Relaxed structures: LuSn on amorphous ZrO2

The learned potential PET-MAD made the oxide and the electrode by melting and quenching. DFT then relaxed the atoms toward forces of 0.1 eV/Å.

A periodic stack of oxide and electrode (Lu22O84Sn21Zr42), relaxed in r2SCAN:
169
Lattice="10.5 0 0 0 10.5 0 0 0 25.4967" pbc="T T T"
O 10.289 8.15 0.141
Zr 3.862 10.334 0.193
Zr 7.775 1.773 0.261
Zr 6.631 8.514 0.438
Zr 3.358 3.305 0.562
O 7.231 3.813 0.739
O 9.981 4.853 0.755
O 5.582 6.66 0.867
O 2.067 10.169 1.078
O 7.023 10.453 1.093
O 9.565 2.284 1.188
O 1.596 2.51 1.165
O 2.322 7.375 1.234
O 4.434 1.576 1.302
Zr 9.414 6.646 1.295
O 4.803 9.022 1.596
O 10.246 10.277 1.781
O 3.511 4.735 1.997
Zr 3.999 7.076 2.139
O 7.974 8.249 2.138
Zr 1.263 8.719 2.353
O 7.496 1.881 2.468
Zr 8.543 3.674 2.595
O 8.252 5.728 2.804
Zr 8.401 10.3 2.791
Zr 0.7 1.674 2.866
Zr 5.546 1.269 2.951
O 10.408 7.335 2.958
O 10.404 3.544 3.366
O 2.903 8.303 3.526
O 5.296 3.158 3.73
O 1.275 10.424 3.907
Zr 3.277 4.357 4.028
O 4.475 6.176 4.043
O 6.727 10.393 4.011
O 4.143 0.683 4.15
Zr 8.579 7.255 4.179
O 2.233 2.639 4.251
O 9.255 9.193 4.416
O 1.594 5.376 4.64
O 8.152 3.634 4.656
Zr 3.032 9.811 4.881
O 6.97 7.982 5.191
Zr 10.306 3.998 5.379
Zr 6.248 3.447 5.485
O 0.238 1.9 5.649
O 9.499 6.059 5.605
Zr 10.362 10.346 5.673
Zr 5.242 7.007 5.767
O 3.989 3.795 5.995
O 6.525 5.407 5.958
O 4.666 9.021 5.976
O 6.76 1.622 6.123
O 1.403 8.781 6.054
Zr 6.579 10.032 6.056
Zr 1.218 6.669 6.207
Zr 2.288 2.303 6.414
O 3.235 6.839 6.613
O 2.918 0.448 6.663
O 8.576 10.259 6.835
O 1.385 4.38 6.967
O 9.279 3.757 7.269
Lu 8.088 5.558 7.448
Lu 8.214 1.926 7.788
Lu 3.555 5 7.797
Lu 3.172 9.076 7.904
Sn 6.025 7.388 8.711
Lu 8.542 9.351 8.85
Sn 0.608 0.879 8.863
Lu 0.4 4.042 8.888
Sn 10.412 7.055 8.931
Sn 5.71 0.204 8.97
Sn 5.811 3.405 9
Sn 2.529 6.545 10.304
Sn 8.2 3.604 10.606
Sn 2.724 0.298 10.731
Lu 3.292 3.387 10.752
Lu 8.042 6.604 10.93
Lu 4.901 8.57 11.179
Lu 0.592 8.719 11.438
Lu 10.059 1.533 11.609
Lu 6.096 1.489 11.795
Sn 8.011 9.532 11.9
Sn 5.471 5.454 12.297
Sn 1.041 4.318 12.552
Sn 9.816 6.71 13.394
Lu 3.047 6.961 13.521
Lu 2.191 0.329 13.632
Lu 8.243 3.997 13.706
Sn 5.087 9.727 13.998
Lu 3.705 3.737 14.139
Lu 9.258 10.493 14.426
Lu 6.726 7.033 14.551
Sn 0.368 2.488 14.778
Sn 6.636 1.688 14.861
Sn 0.887 8.458 15.124
Lu 0.915 5.433 15.844
Sn 3.757 1.368 15.944
Sn 3.989 6.134 16.319
Sn 7.355 9.411 16.369
Sn 8.428 4.682 16.768
Lu 5.623 3.673 16.871
Lu 4.345 9.125 17.265
Sn 6.567 6.843 17.721
Lu 9.649 7.686 17.797
O 1.117 6.152 18.002
O 0.484 2.8 18.428
O 5.213 3.158 18.858
O 3.074 8.713 18.964
O 7.844 1.374 19.131
Zr 0.052 4.607 19.119
O 5.189 10.18 19.057
O 0.197 10.287 19.143
Zr 7.143 9.979 19.228
Zr 2.63 6.759 19.309
Zr 9.89 1.555 19.445
O 9.514 6.287 19.468
O 8.729 8.69 19.534
O 2.879 1.611 19.781
Zr 6.886 3.143 19.97
Zr 3.432 3.454 20.137
O 4.123 5.637 20.055
O 1.725 4.787 20.314
Zr 3.61 10.316 20.323
O 9.288 3.435 20.432
Zr 8.107 6.902 20.687
O 7.179 4.973 20.756
O 1.366 7.753 20.836
Zr 10.479 9.352 20.908
O 6.17 7.385 21.104
O 5.099 3.573 21.346
O 9.644 0.721 21.433
O 6.869 10.03 21.501
O 1.849 10.231 21.548
O 7.297 2.241 21.826
Zr 5.314 5.682 21.835
O 3.992 8.802 21.818
O 8.937 8.361 21.877
O 4.351 0.974 22.009
O 2.727 3.144 22.182
Zr 8.593 3.944 22.441
O 8.744 5.995 22.523
O 3.324 6.287 22.555
Zr 2.216 8.191 22.721
Zr 5.838 8.692 22.727
Zr 8.119 0.476 22.846
Zr 2.4 1.209 22.906
Zr 1.817 4.944 22.877
O 0.042 4.038 23.043
Zr 5.299 2.502 23.158
O 6.652 4.335 23.232
O 0.224 9.18 23.236
O 0.852 6.7 23.404
O 5.771 6.75 23.549
Zr 9.412 7.562 23.698
O 7.58 8.948 23.965
O 6.567 1.274 24.107
O 2.497 9.786 24.118
O 0.896 1.485 24.212
O 8.758 2.813 24.16
O 3.716 1.649 24.43
O 5.121 9.235 24.568
O 9.051 0.359 24.721
O 4.758 3.985 24.705
O 2.027 4.216 24.742
Zr 0.149 3.277 25.136
Zr 6.37 5.262 25.075
Zr 0.418 10.157 25.128
O 8.007 6.725 25.241

A periodic stack of oxide and electrode (Lu22O84Sn21Zr42), relaxed in r2SCAN:
169
Lattice="10.5 0 0 0 10.5 0 0 0 25.4114" pbc="T T T"
Zr 3.708 7.952 0.032
O 0.394 0.63 0.095
Zr 1.126 5.52 0.145
Zr 7.534 2.358 0.213
Zr 1.87 2.055 0.396
O 9.145 3.987 0.372
O 4.841 6.187 0.494
O 5.739 1.35 0.56
O 6.426 4.182 0.579
O 8.197 0.442 0.739
O 6.794 8.169 0.745
O 1.837 7.293 0.937
O 2.163 4.01 1.247
Zr 4.411 4.221 1.18
O 3.151 0.968 1.612
O 8.023 6.203 1.59
O 9.31 8.865 1.585
Zr 4.95 10.458 1.854
Zr 9.844 0.533 1.95
O 4.059 8.545 2.077
O 8.451 2.394 2.217
O 0.225 5.608 2.156
O 0.871 2.038 2.319
Zr 8.892 4.523 2.309
Zr 0.494 7.879 2.507
O 5.017 3 2.575
O 0.998 9.845 2.624
Zr 7.541 7.898 2.793
O 3.376 5.282 2.897
O 6.504 9.682 3.173
Zr 1.523 4.139 3.321
O 5.935 6.591 3.317
Zr 2.204 0.769 3.506
Zr 3.957 7.056 3.482
O 4.236 0.444 3.892
O 7.458 4.19 3.94
O 1.903 7.609 3.911
O 9.383 7.731 3.851
O 9.614 0.729 4.03
O 10.053 3.754 4.007
O 2.692 2.71 4.1
Zr 8.342 2.29 4.313
Zr 4.785 2.582 4.478
O 6.552 1.49 4.934
Zr 6.698 5.7 5.138
O 7.004 7.876 5.117
O 1.425 5.172 5.156
Zr 6.342 9.918 5.278
O 5.066 4.397 5.361
O 1.724 0.373 5.502
O 3.933 7.184 5.54
O 8.702 5.875 5.736
Zr 1.957 6.971 5.914
Zr 8.998 7.913 5.958
O 8.283 9.915 5.967
O 9.051 2.462 6.219
Lu 10.159 4.403 6.209
Zr 10.183 0.46 6.266
O 4.053 2.157 6.41
O 0.473 8.484 6.391
O 4.847 9.758 6.644
Zr 3.027 0.59 7.072
Lu 4.324 4.03 7.364
Lu 8.012 2.572 8.153
Lu 4.503 8.199 8.176
Sn 6.806 5.343 8.307
O 2.852 9.587 8.531
Sn 0.933 2.271 8.592
Lu 0.831 8.555 8.625
Sn 2.299 5.9 8.694
Sn 7.908 7.905 8.829
Sn 9.297 0.165 9.037
Sn 5.29 1.986 9.611
Lu 9.966 4.982 9.692
Lu 3.001 0.298 10.451
Lu 4.82 5.121 10.68
Lu 6.791 10.109 10.751
Sn 7.613 3.316 11.098
Sn 8.995 7.424 11.468
Sn 4.44 8.146 11.521
Lu 10.09 1.8 11.62
Sn 0.601 9.504 11.649
Lu 1.621 6.764 11.701
Sn 2.123 3.742 11.844
Lu 5.066 2.101 13.248
Sn 6.482 4.728 13.214
Lu 9.453 4.995 13.243
Sn 2.174 1.222 13.28
Sn 7.428 0.19 13.648
Lu 6.694 7.696 13.61
Lu 3.759 5.509 13.975
Lu 2.958 8.99 14.193
Lu 9.869 9.034 14.292
Sn 9.164 2.099 14.758
Sn 1.095 6.617 15.02
Lu 1.349 3.506 15.055
Sn 0.993 0.541 15.957
Sn 8.676 6.718 15.984
Sn 4.476 0.411 16.057
Sn 4.267 3.455 16.148
Sn 4.966 7.339 16.069
Lu 7.159 4.048 16.188
Lu 7.147 9.389 16.643
Lu 2.643 6.195 17.731
O 7.244 3.033 18.07
O 7.484 0.276 18.218
Lu 2.346 2.384 18.224
Zr 5.75 1.526 18.388
O 7.094 8.252 18.667
O 2.381 4.387 19.011
O 4.414 6.212 19.093
Zr 4.842 8.314 19.197
O 1.111 6.689 19.266
O 0.079 2.925 19.4
O 2.152 0.771 19.547
O 4.223 2.511 19.591
O 9.122 5.063 19.631
O 5.001 10.371 19.593
Zr 8.345 3.146 19.75
Zr 7.574 6.486 19.718
Zr 8.411 9.7 19.672
O 10.438 9.76 19.695
Zr 1.521 8.526 19.937
Zr 4.191 4.592 20.148
O 8.925 1.196 20.308
O 6.55 4.743 20.31
Zr 0.662 4.781 20.272
Zr 0.484 1.232 20.742
O 8.805 7.592 20.826
O 3.44 8.308 20.823
O 6.681 2.185 20.903
O 6.04 7.515 20.89
Zr 3.744 0.753 20.977
O 2.5 5.369 21.402
O 7.445 9.88 21.362
O 1.356 3.025 21.616
O 1.94 0.003 21.809
O 8.617 3.294 21.901
O 0.979 7.843 21.883
O 10.276 5.341 22.089
O 4.643 4.668 22.212
Zr 6.47 3.841 22.268
Zr 8 1.155 22.365
O 3.897 2.21 22.383
O 10.059 0.587 22.491
Zr 2.9 7.191 22.505
O 4.814 10.278 22.507
Zr 6.161 8.681 22.555
Zr 9.684 7.217 22.703
Zr 2.717 3.809 22.987
O 6.385 2.275 23.587
Zr 9.533 4.04 23.648
O 7.532 4.953 23.631
O 4.709 7.561 23.554
O 7.63 7.579 23.698
Zr 1.049 10.155 23.662
O 7.155 10.233 23.788
O 2.335 8.54 24
O 9.965 8.8 24.034
Zr 4.676 1.089 24.146
O 8.824 2.147 24.112
O 2.585 5.754 24.097
O 2.575 0.917 24.26
O 1.028 3.597 24.332
O 10.043 6.052 24.464
O 3.76 3.087 24.912
Zr 8.255 9.177 25.125
Zr 6.833 6.139 25.316
O 4.511 9.786 25.309

A periodic stack of oxide and electrode (Lu22O84Sn21Zr42), relaxed in r2SCAN:
169
Lattice="10.5 0 0 0 10.5 0 0 0 25.4097" pbc="T T T"
O 4.598 2.481 0.134
Zr 7.06 5.677 0.346
Zr 3.602 7.349 0.447
O 2.627 0.42 0.561
Zr 9.979 4.073 0.563
O 4.885 9.017 0.638
Zr 8.815 9.178 0.554
O 8.628 2.341 0.723
O 1.168 2.729 0.809
O 1.882 8.264 1.032
O 5.213 6.246 1.118
Zr 6.532 2.299 1.161
O 0.845 5.266 1.246
O 0.028 0.01 1.254
O 7.298 7.886 1.37
O 9.827 7.883 1.741
O 6.385 4.249 1.807
O 8.591 5.397 1.799
O 5.356 0.824 1.859
O 3.294 3.923 2.015
O 7.949 10.293 1.966
Zr 1.901 9.945 2.277
Zr 5.997 9.443 2.411
Zr 0.979 6.804 2.493
O 3.244 6.81 2.533
Zr 9.453 1.28 2.598
O 9.95 3.316 2.75
Zr 4.656 5.158 2.813
O 7.527 2.105 3.108
Zr 1.66 3.248 3.179
Zr 8.285 7.335 3.169
O 3.836 9.702 3.223
O 1.102 1.143 3.331
Zr 7.906 4.117 3.373
O 1.52 8.53 3.667
O 6.173 7.983 3.805
O 1.673 5.17 3.889
O 5.76 3.915 4.099
O 10.112 6.696 4.086
O 3.406 2.463 4.342
O 7.59 5.845 4.37
O 6.248 0.027 4.472
Zr 3.373 7.707 4.475
O 9.367 0.942 4.608
O 8.593 8.76 4.562
O 4.28 5.888 4.719
Zr 4.222 0.668 4.786
O 0.861 3.144 5.229
O 8.232 3.525 5.285
Zr 7.603 1.546 5.472
O 2.476 0.122 5.636
Zr 0.688 1.147 5.678
O 4.42 8.895 5.732
Zr 4.695 3.866 5.789
Zr 9.989 7.871 5.798
Zr 6.651 8.777 5.787
Zr 1.278 5.063 5.922
O 1.888 7.314 5.957
O 5.399 1.841 6.216
Zr 7.93 5.244 6.469
O 0.106 9.696 6.521
O 3.001 4.439 6.598
O 8.041 7.423 6.588
O 10.025 5.884 6.749
O 7.558 10.406 6.816
O 6.014 4.739 7.092
Lu 2.576 9.099 7.229
Lu 6.015 0.788 8.22
Sn 8.743 2.821 8.191
Lu 9.411 10.399 8.261
Sn 2.211 1.535 8.534
Sn 5.347 8.303 8.725
Sn 2.046 4.474 8.943
Lu 9.776 5.705 9.019
Lu 6.257 4.639 9.26
Sn 1.015 8.255 9.723
Lu 3.599 6.547 10.59
Lu 3.548 10.037 10.644
Sn 0.663 0.626 10.779
Sn 5.672 1.779 10.989
Lu 7.131 9.215 10.973
Lu 8.643 2.075 11.171
Lu 3.023 3.015 11.39
Sn 8.045 5.887 11.617
Sn 0.809 4.937 11.658
Lu 10.436 7.803 12.521
Lu 5.664 4.472 12.867
Sn 4.997 8.362 12.931
Sn 8.682 10.2 13.358
Lu 0.812 1.265 13.825
Lu 2.772 6.258 13.787
Sn 2.352 9.235 13.776
Lu 5.384 0.908 13.943
Sn 8.037 2.881 13.967
Lu 7.61 7.461 14.332
Lu 0.1 4.252 14.436
Sn 3.091 3.256 14.451
Sn 5.164 5.876 15.619
Sn 10.416 6.801 15.626
Sn 3.176 0.222 16.056
Sn 7.477 0.243 16.065
Lu 7.819 4.742 16.48
Lu 0.287 9.618 16.499
Lu 5.202 8.655 16.558
Sn 9.627 2.126 16.723
Sn 4.995 3.182 16.78
Lu 1.927 2.583 17.288
Lu 2.576 5.807 17.375
Sn 8.134 8.302 17.359
O 8.26 5.294 18.476
O 1.514 4.319 18.578
O 0.712 9.666 18.573
O 4.772 8.818 18.678
O 2.438 7.372 18.799
O 4.231 5.455 19.007
Zr 3.623 0.074 19.053
O 2.85 1.92 19.199
Zr 9.958 4.451 19.323
Zr 10.019 0.521 19.594
O 8.007 0.266 19.665
O 6.258 7.049 19.741
O 8.153 3.173 19.839
Zr 3.622 3.699 19.771
Zr 6.733 5.142 19.823
Zr 6.588 9.181 19.791
O 10.353 6.371 19.939
O 5.437 0.549 19.963
Zr 0.898 8.035 19.961
Zr 4.125 7.21 20.057
O 5.526 3.528 20.542
O 2.585 9.723 20.519
O 0.441 1.825 20.748
Zr 7.01 1.845 20.676
O 10.209 9.463 20.923
O 10.001 4.212 21.349
O 2.471 4.112 21.364
O 4.887 8.61 21.395
O 2.324 7.371 21.503
O 7.557 5.348 21.7
O 4.642 5.87 21.685
O 7.376 8.716 21.694
O 8.34 0.862 22.141
Zr 0.947 3.073 22.243
Zr 3.001 9.236 22.456
O 6.739 2.651 22.559
Zr 9.056 9.4 22.631
Zr 9.537 5.723 22.698
O 9.956 7.605 22.822
Zr 5.932 4.515 22.882
Zr 2.895 5.77 22.905
Zr 5.961 8.27 23.168
O 0.955 5.057 23.252
O 1.553 10.15 23.448
O 4.081 4.166 23.541
O 4.663 10.054 23.458
O 3.711 7.665 23.727
O 2.157 2.315 23.821
Zr 8.099 1.9 23.896
O 10.075 2.67 23.949
O 6.25 6.38 23.945
O 7.666 8.771 24.222
O 9.467 0.061 24.371
O 8.984 5.368 24.614
O 6.871 3.855 24.736
Zr 0.873 0.974 24.838
O 6.657 0.957 24.955
O 2.868 5.644 25.038
Zr 4.553 0.437 25.276
Zr 2.976 3.589 25.311
